Relaxed structures: In0.4375Ga0.5625As/In0.125Ga0.875As on In0.125Al0.875As(001)

Each layer is strained to the substrate's lattice, and an alloy is one quasirandom cell.

A superlattice of the two layers (As48Ga34In14), relaxed in r2SCAN:
96
Lattice="8.0865 0 0 0 8.0865 0 0 0 34.9716" pbc="T T T"
Ga 4.04 4.077 0.833
In 8.076 4.084 0.814
Ga 4.04 8.043 0.837
In 8.078 8.042 0.812
As 5.959 4.043 2.335
As 2.115 4.15 2.295
As 2.104 7.978 2.315
As 5.973 0.001 2.355
Ga 6.014 6.052 3.747
In 2.062 2.034 3.789
Ga 6.005 2.037 3.759
Ga 2.07 6.051 3.785
As 8.074 5.987 5.096
As 7.965 2.115 5.204
As 4.056 6.064 5.228
As 4.151 2.017 5.335
Ga 8.035 4.088 6.644
Ga 4.074 4.075 6.666
Ga 4.086 8.051 6.673
In 8.044 8.059 6.672
As 2.02 4.047 7.993
As 2.13 0.004 8.089
As 6.044 4.149 8.119
As 5.955 7.987 8.215
In 6.009 2.048 9.673
In 2.094 2.051 9.668
In 2.08 6.042 9.666
Ga 6.006 6.045 9.667
As 7.98 6.062 11.061
As 0.007 2.022 11.18
As 4.152 6.049 11.272
As 4.055 2.028 11.393
Ga 4.088 4.074 12.732
In 8.041 4.081 12.725
Ga 4.09 8.048 12.739
In 8.046 8.046 12.722
As 2.126 4.149 14.144
As 2.116 7.98 14.168
As 5.975 0 14.314
As 5.956 4.044 14.293
In 2.071 2.036 15.647
Ga 2.079 6.049 15.643
Ga 6.001 2.037 15.71
Ga 6.01 6.051 15.701
As 0.026 5.979 16.982
As 8.003 2.118 17.097
As 4.015 6.065 17.149
As 4.113 2.017 17.262
Ga 0.008 4.087 18.536
In 0.015 8.053 18.542
Ga 4.037 4.077 18.595
Ga 4.035 8.049 18.604
As 6.08 4.161 19.942
As 2.009 4.048 20.007
As 5.99 7.972 20.028
As 2.1 0.001 20.094
In 6.061 2.044 21.445
Ga 2.033 2.041 21.463
Ga 2.031 6.05 21.463
Ga 6.056 6.046 21.485
As 0.09 2.022 22.942
As 4.038 6.048 22.89
As 0.006 6.063 22.875
As 3.959 2.031 22.955
Ga 0.02 4.056 24.308
Ga 4.028 4.054 24.309
Ga 0.019 8.072 24.309
Ga 4.027 8.07 24.311
As 6.056 4.042 25.684
As 2.034 4.054 25.709
As 2.02 8.074 25.731
As 6.068 8.085 25.705
Ga 2.034 2.035 27.107
Ga 6.056 2.035 27.105
Ga 2.032 6.05 27.106
Ga 6.054 6.049 27.103
As 4.043 2.019 28.532
As 0.005 2.108 28.482
As 0.013 5.978 28.465
As 4.03 6.064 28.515
Ga 4.031 4.053 29.924
Ga 4.026 8.073 29.932
Ga 0.024 4.055 29.962
In 0.027 8.077 29.982
As 6.047 4.118 31.303
As 2.055 4.039 31.398
As 5.948 8.004 31.392
As 2.147 0.006 31.488
Ga 2.083 6.047 32.842
Ga 6.004 6.041 32.806
Ga 2.097 2.04 32.865
In 6.008 2.041 32.862
As 8.068 6.062 34.108
As 0.104 2.021 34.241
As 4.064 6.046 34.33
As 3.957 2.03 34.463
